Relaxed structures from a DFT study of the reaction MoO2Cl2 → MoOCl2* + O* (dissociative adsorption) on bare W(110)

They can include metastable forms and reference structures, such as a clean host or a free molecule. Learned potentials proposed many of the starting structures, and made any amorphous part.

A slab (Cl2MoO2W64), relaxed in r2SCAN+rVV10 with the first 32 atoms held:
69
Lattice="10.9511 0 0 -3.6504 10.3248 0 0 0 25" pbc="T T F"
W 0.913 1.291 6
W 3.65 1.291 6
W 6.388 1.291 6
W 9.126 1.291 6
W 0 3.872 6
W 2.738 3.872 6
W 5.475 3.872 6
W 8.213 3.872 6
W -0.913 6.453 6
W 1.825 6.453 6
W 4.563 6.453 6
W 7.301 6.453 6
W -1.825 9.034 6
W 0.913 9.034 6
W 3.65 9.034 6
W 6.388 9.034 6
W 0 0 8.235
W 2.738 0 8.235
W 5.476 0 8.235
W 8.213 0 8.235
W -0.913 2.581 8.235
W 1.825 2.581 8.235
W 4.563 2.581 8.235
W 7.301 2.581 8.235
W -1.825 5.162 8.235
W 0.913 5.162 8.235
W 3.65 5.162 8.235
W 6.388 5.162 8.235
W -2.738 7.744 8.235
W 0 7.744 8.235
W 2.738 7.744 8.235
W 5.475 7.744 8.235
W 0.894 1.299 10.478
W 3.638 1.28 10.473
W 6.349 1.262 10.457
W 9.133 1.285 10.464
W -0.001 3.876 10.479
W 2.755 3.855 10.48
W 5.485 3.865 10.489
W 8.228 3.918 10.457
W 4.585 6.443 10.48
W -0.906 6.465 10.48
W 1.829 6.451 10.472
W 7.306 6.468 10.473
W -1.83 9.038 10.481
W 0.903 9.024 10.48
W 3.646 9.033 10.479
W 6.374 9.049 10.478
W 7.313 2.573 12.493
W 2.732 0.01 12.622
W 10.922 0.02 12.642
W 1.796 2.588 12.628
W 0.921 5.168 12.62
W 3.636 5.173 12.612
W 2.735 7.734 12.62
W 8.202 7.745 12.623
W -0.014 7.754 12.633
W 5.461 7.769 12.628
W -0.892 2.578 12.708
W -1.808 5.172 12.663
W 1.822 10.305 12.663
W 4.573 10.306 12.708
W 4.49 2.571 12.843
W 6.373 5.235 12.843
Mo 6.568 3.099 14.739
O 4.778 2.592 14.769
O 6.451 4.956 14.769
Cl 6.985 0.446 14.902
Cl 9.209 3.589 14.903

A slab (Cl2MoO2W64), relaxed in r2SCAN+rVV10 with the first 32 atoms held:
69
Lattice="10.9511 0 0 -3.6504 10.3248 0 0 0 25" pbc="T T F"
W 0.913 1.291 6
W 3.65 1.291 6
W 6.388 1.291 6
W 9.126 1.291 6
W 0 3.872 6
W 2.738 3.872 6
W 5.475 3.872 6
W 8.213 3.872 6
W -0.913 6.453 6
W 1.825 6.453 6
W 4.563 6.453 6
W 7.301 6.453 6
W -1.825 9.034 6
W 0.913 9.034 6
W 3.65 9.034 6
W 6.388 9.034 6
W 0 0 8.235
W 2.738 0 8.235
W 5.476 0 8.235
W 8.213 0 8.235
W -0.913 2.581 8.235
W 1.825 2.581 8.235
W 4.563 2.581 8.235
W 7.301 2.581 8.235
W -1.825 5.162 8.235
W 0.913 5.162 8.235
W 3.65 5.162 8.235
W 6.388 5.162 8.235
W -2.738 7.744 8.235
W 0 7.744 8.235
W 2.738 7.744 8.235
W 5.475 7.744 8.235
W 5.488 3.905 10.439
W 0.924 1.282 10.484
W 3.652 1.281 10.483
W 6.395 1.301 10.462
W 9.125 1.291 10.472
W 0.002 3.867 10.473
W 2.74 3.877 10.486
W 8.215 3.868 10.479
W -0.925 6.447 10.463
W 1.822 6.464 10.487
W 4.551 6.459 10.478
W 7.297 6.458 10.479
W -1.831 9.02 10.467
W 0.893 9.047 10.52
W 3.631 9.041 10.496
W 6.378 9.033 10.473
W 8.202 0.011 12.633
W 10.921 0 12.624
W -0.889 2.592 12.635
W 4.634 2.584 12.58
W 7.305 2.57 12.634
W -1.827 5.174 12.635
W 0.866 5.19 12.604
W 6.395 5.17 12.609
W 5.458 7.74 12.641
W 8.207 7.754 12.619
W 1.803 2.657 12.687
W 3.626 5.162 12.703
W 2.797 7.678 12.674
W -0.044 7.761 12.679
W 2.655 0.002 12.792
W 5.466 0.048 12.772
O 3.328 3.296 14.076
Cl 1.488 8.533 14.569
O 2.689 0.229 14.763
Mo 4.027 1.486 14.767
Cl 5.636 1.598 16.368

A slab (Cl2MoO2W64), relaxed in r2SCAN+rVV10 with the first 32 atoms held:
69
Lattice="10.9511 0 0 -3.6504 10.3248 0 0 0 25" pbc="T T F"
W 0.913 1.291 6
W 3.65 1.291 6
W 6.388 1.291 6
W 9.126 1.291 6
W 0 3.872 6
W 2.738 3.872 6
W 5.475 3.872 6
W 8.213 3.872 6
W -0.913 6.453 6
W 1.825 6.453 6
W 4.563 6.453 6
W 7.301 6.453 6
W -1.825 9.034 6
W 0.913 9.034 6
W 3.65 9.034 6
W 6.388 9.034 6
W 0 0 8.235
W 2.738 0 8.235
W 5.476 0 8.235
W 8.213 0 8.235
W -0.913 2.581 8.235
W 1.825 2.581 8.235
W 4.563 2.581 8.235
W 7.301 2.581 8.235
W -1.825 5.162 8.235
W 0.913 5.162 8.235
W 3.65 5.162 8.235
W 6.388 5.162 8.235
W -2.738 7.744 8.235
W 0 7.744 8.235
W 2.738 7.744 8.235
W 5.475 7.744 8.235
W 5.503 3.895 10.439
W 0.931 1.276 10.52
W 3.641 1.289 10.483
W 6.393 1.295 10.486
W 9.138 1.292 10.487
W 0.013 3.855 10.497
W 2.745 3.882 10.462
W 8.223 3.862 10.478
W -0.91 6.443 10.473
W 1.826 6.453 10.472
W 4.559 6.454 10.479
W 7.307 6.451 10.479
W -1.837 9.024 10.467
W 0.901 9.042 10.484
W 3.645 9.035 10.473
W 6.386 9.02 10.463
W 4.54 2.65 12.58
W 9.128 5.143 12.641
W 0.927 5.155 12.633
W 3.638 5.163 12.632
W 6.392 5.171 12.608
W -2.726 7.74 12.619
W 0.01 7.713 12.623
W 5.487 7.746 12.635
W 2.741 7.771 12.635
W 4.607 10.288 12.604
W 5.552 0.006 12.686
W 7.305 2.556 12.707
W 9.956 2.615 12.674
W -3.62 10.289 12.681
W 1.876 2.586 12.775
W -0.883 10.247 12.793
O 5.671 1.669 14.065
Cl 0.251 1.668 14.57
O 2.958 0.017 14.761
Mo 3.725 1.687 14.762
Cl 3.326 3.239 16.373

A slab (Cl2MoO2W64), relaxed in r2SCAN+rVV10 with the first 32 atoms held:
69
Lattice="10.9511 0 0 -3.6504 10.3248 0 0 0 25" pbc="T T F"
W 0.913 1.291 6
W 3.65 1.291 6
W 6.388 1.291 6
W 9.126 1.291 6
W 0 3.872 6
W 2.738 3.872 6
W 5.476 3.872 6
W 8.213 3.872 6
W -0.913 6.453 6
W 1.825 6.453 6
W 4.563 6.453 6
W 7.301 6.453 6
W -1.825 9.034 6
W 0.913 9.034 6
W 3.65 9.034 6
W 6.388 9.034 6
W 0 0 8.235
W 2.738 0 8.235
W 5.476 0 8.235
W 8.213 0 8.235
W -0.913 2.581 8.235
W 1.825 2.581 8.235
W 4.563 2.581 8.235
W 7.301 2.581 8.235
W -1.825 5.162 8.235
W 0.913 5.162 8.235
W 3.65 5.162 8.235
W 6.388 5.162 8.235
W -2.738 7.744 8.235
W 0 7.744 8.235
W 2.738 7.744 8.235
W 5.476 7.744 8.235
W 8.236 3.905 10.448
W 0.902 9.013 10.448
W 0.918 1.29 10.472
W 3.668 1.267 10.489
W 6.378 1.289 10.486
W 9.122 1.294 10.473
W 0.008 3.871 10.476
W 2.762 3.856 10.485
W 5.485 3.881 10.48
W 1.832 6.44 10.469
W -0.902 6.455 10.473
W 4.562 6.457 10.471
W 7.302 6.459 10.482
W -1.839 9.033 10.474
W 6.369 9.043 10.477
W 3.626 9.052 10.493
W -0.001 0.003 12.631
W -0.853 2.56 12.614
W 1.844 2.581 12.643
W 7.356 2.596 12.596
W 0.906 5.14 12.64
W 3.65 5.157 12.637
W 6.342 5.214 12.645
W -0.024 7.709 12.598
W 2.734 7.697 12.62
W 5.472 7.753 12.625
W 8.197 7.755 12.625
W -0.943 10.309 12.618
W -1.803 5.148 12.654
W 8.216 0.049 12.767
W 1.774 10.216 12.779
W 4.561 2.608 12.852
Cl 7.602 4.291 14.599
Mo 6.313 1.373 14.736
O 1.657 10.136 14.72
O 4.88 2.578 14.783
Cl 8.381 0.252 15.323

A slab (Cl2MoO2W64), relaxed in r2SCAN+rVV10 with the first 32 atoms held:
69
Lattice="10.9511 0 0 -3.6504 10.3248 0 0 0 25" pbc="T T F"
W 0.913 1.291 6
W 3.65 1.291 6
W 6.388 1.291 6
W 9.126 1.291 6
W 0 3.872 6
W 2.738 3.872 6
W 5.475 3.872 6
W 8.213 3.872 6
W -0.913 6.453 6
W 1.825 6.453 6
W 4.563 6.453 6
W 7.301 6.453 6
W -1.825 9.034 6
W 0.913 9.034 6
W 3.65 9.034 6
W 6.388 9.034 6
W 0 0 8.235
W 2.738 0 8.235
W 5.476 0 8.235
W 8.213 0 8.235
W -0.913 2.581 8.235
W 1.825 2.581 8.235
W 4.563 2.581 8.235
W 7.301 2.581 8.235
W -1.825 5.162 8.235
W 0.913 5.162 8.235
W 3.65 5.162 8.235
W 6.388 5.162 8.235
W -2.738 7.744 8.235
W 0 7.744 8.235
W 2.738 7.744 8.235
W 5.475 7.744 8.235
W 0.927 1.298 10.465
W 3.646 1.295 10.462
W 6.417 1.311 10.472
W 9.148 1.287 10.47
W -0.002 3.869 10.477
W 2.742 3.869 10.478
W 5.475 3.875 10.484
W 8.21 3.877 10.482
W -0.923 6.45 10.48
W 1.82 6.443 10.461
W 4.54 6.461 10.491
W 7.296 6.459 10.462
W -1.832 9.041 10.476
W 0.916 9.001 10.458
W 3.641 9.041 10.508
W 6.382 9.041 10.494
W 2.703 0.019 12.645
W 5.401 0.035 12.606
W -0.912 2.587 12.62
W 1.839 2.584 12.636
W -1.82 5.156 12.623
W 0.926 5.168 12.627
W 3.571 5.222 12.623
W -2.705 7.705 12.635
W 5.54 7.677 12.637
W -0.01 7.753 12.599
W 0.054 0.007 12.676
W 8.217 0.04 12.723
W 7.351 2.531 12.688
W 4.539 2.597 12.699
W 6.38 5.154 12.693
W 2.721 7.754 12.927
O 5.972 3.532 13.841
Cl 5.952 9.325 14.568
Mo 2.892 10.053 14.72
O 2.845 8.168 14.789
Cl 6.437 1.407 16.26

A slab (Cl2MoO2W64), relaxed in r2SCAN+rVV10 with the first 32 atoms held:
69
Lattice="10.9511 0 0 -3.6504 10.3248 0 0 0 25" pbc="T T F"
W 0.913 1.291 6
W 3.65 1.291 6
W 6.388 1.291 6
W 9.126 1.291 6
W 0 3.872 6
W 2.738 3.872 6
W 5.475 3.872 6
W 8.213 3.872 6
W -0.913 6.453 6
W 1.825 6.453 6
W 4.563 6.453 6
W 7.301 6.453 6
W -1.825 9.034 6
W 0.913 9.034 6
W 3.65 9.034 6
W 6.388 9.034 6
W 0 0 8.235
W 2.738 0 8.235
W 5.476 0 8.235
W 8.213 0 8.235
W -0.913 2.581 8.235
W 1.825 2.581 8.235
W 4.563 2.581 8.235
W 7.301 2.581 8.235
W -1.825 5.162 8.235
W 0.913 5.162 8.235
W 3.65 5.162 8.235
W 6.388 5.162 8.235
W -2.738 7.744 8.235
W 0 7.744 8.235
W 2.738 7.744 8.235
W 5.475 7.744 8.235
W 0.925 1.298 10.46
W 3.643 1.293 10.452
W 6.416 1.315 10.482
W 9.139 1.301 10.47
W -0.004 3.871 10.48
W 2.742 3.871 10.479
W 5.486 3.866 10.49
W 8.205 3.875 10.489
W -0.922 6.449 10.48
W 1.82 6.446 10.467
W 4.539 6.458 10.49
W 7.305 6.46 10.455
W -1.83 9.041 10.473
W 0.919 9 10.458
W 3.638 9.035 10.498
W 6.39 9.036 10.481
W 2.708 0.018 12.638
W 5.398 0.05 12.604
W 1.837 2.587 12.632
W 10.036 2.586 12.615
W 0.936 5.18 12.629
W 3.572 5.234 12.628
W 9.121 5.152 12.627
W -2.7 7.706 12.636
W 5.546 7.671 12.627
W -0.008 7.758 12.603
W 0.057 0.006 12.664
W 4.516 2.589 12.688
W 6.394 5.163 12.686
W 4.591 10.32 12.657
W 7.337 2.527 12.814
W 2.726 7.774 12.989
O 5.81 3.641 13.839
Cl 5.958 9.307 14.562
Mo 3.02 10.16 14.639
O 2.819 8.244 14.815
Cl 7.46 1.937 15.455

A slab (Cl2MoO2W64), relaxed in r2SCAN+rVV10 with the first 32 atoms held:
69
Lattice="10.9511 0 0 -3.6504 10.3248 0 0 0 25" pbc="T T F"
W 0.913 1.291 6
W 3.65 1.291 6
W 6.388 1.291 6
W 9.126 1.291 6
W 0 3.872 6
W 2.738 3.872 6
W 5.475 3.872 6
W 8.213 3.872 6
W -0.913 6.453 6
W 1.825 6.453 6
W 4.563 6.453 6
W 7.301 6.453 6
W -1.825 9.034 6
W 0.913 9.034 6
W 3.65 9.034 6
W 6.388 9.034 6
W 0 0 8.235
W 2.738 0 8.235
W 5.476 0 8.235
W 8.213 0 8.235
W -0.913 2.581 8.235
W 1.825 2.581 8.235
W 4.563 2.581 8.235
W 7.301 2.581 8.235
W -1.825 5.162 8.235
W 0.913 5.162 8.235
W 3.65 5.162 8.235
W 6.388 5.162 8.235
W -2.738 7.744 8.235
W 0 7.744 8.235
W 2.738 7.744 8.235
W 5.475 7.744 8.235
W 0.905 1.26 10.448
W 3.648 1.285 10.51
W 6.379 1.298 10.485
W 9.116 1.298 10.476
W -0.009 3.864 10.466
W 2.74 3.882 10.486
W 5.472 3.881 10.484
W 8.218 3.873 10.464
W -0.894 6.444 10.492
W 1.841 6.448 10.5
W 7.312 6.448 10.475
W 4.574 6.472 10.46
W -1.81 9.019 10.471
W 0.916 9.029 10.481
W 3.651 9.043 10.467
W 6.394 9.03 10.478
W 1.714 2.557 12.601
W 9.993 2.578 12.637
W -1.795 5.159 12.641
W 6.412 5.163 12.629
W -2.701 7.741 12.637
W 5.509 7.736 12.619
W -0.025 7.789 12.638
W -3.647 10.316 12.601
W 4.636 10.274 12.625
W 2.761 0.023 12.727
W 7.274 2.566 12.689
W 0.922 5.137 12.744
W 3.734 5.193 12.697
W 2.744 7.775 12.674
W 1.911 10.28 12.671
W 4.496 2.636 12.795
O 5.881 1.59 13.861
O 3.014 1.63 13.997
Mo 2.779 3.709 14.555
Cl 2.283 6.17 14.693
Cl 3.003 3.441 16.84

A slab (Cl2MoO2W64), relaxed in r2SCAN+rVV10 with the first 32 atoms held:
69
Lattice="10.9511 0 0 -3.6504 10.3248 0 0 0 25" pbc="T T F"
W 0.913 1.291 6
W 3.65 1.291 6
W 6.388 1.291 6
W 9.126 1.291 6
W 0 3.872 6
W 2.738 3.872 6
W 5.476 3.872 6
W 8.213 3.872 6
W -0.913 6.453 6
W 1.825 6.453 6
W 4.563 6.453 6
W 7.301 6.453 6
W -1.825 9.034 6
W 0.913 9.034 6
W 3.65 9.034 6
W 6.388 9.034 6
W 0 0 8.235
W 2.738 0 8.235
W 5.476 0 8.235
W 8.213 0 8.235
W -0.913 2.581 8.235
W 1.825 2.581 8.235
W 4.563 2.581 8.235
W 7.301 2.581 8.235
W -1.825 5.162 8.235
W 0.913 5.162 8.235
W 3.65 5.162 8.235
W 6.388 5.162 8.235
W -2.738 7.744 8.235
W 0 7.744 8.235
W 2.738 7.744 8.235
W 5.476 7.744 8.235
W -0.934 6.434 10.44
W 0.928 1.281 10.486
W 3.659 1.284 10.5
W 6.402 1.312 10.46
W 9.129 1.298 10.477
W 0.01 3.864 10.475
W 2.733 3.877 10.465
W 5.477 3.878 10.482
W 8.224 3.872 10.469
W 1.832 6.452 10.472
W 4.551 6.464 10.482
W 7.287 6.453 10.467
W -1.823 9.018 10.489
W 0.917 9.034 10.49
W 3.641 9.042 10.492
W 6.39 9.028 10.481
W 10.92 0.054 12.62
W 1.821 2.584 12.638
W 4.509 2.637 12.636
W 0.921 5.134 12.636
W 9.119 5.138 12.589
W 3.658 5.17 12.623
W 6.397 5.198 12.618
W 0.056 7.638 12.607
W 5.51 7.754 12.636
W 4.619 10.286 12.629
W 7.29 2.563 12.672
W 10.017 2.578 12.653
W -2.708 7.765 12.701
W 1.847 10.313 12.734
W 2.703 0.045 12.809
W 2.761 7.753 12.796
O 5.845 1.726 13.839
O -1.242 8.537 13.962
Mo 0.799 8.856 14.618
Cl 3.173 0.522 15.311
Cl 2.744 7.767 15.367
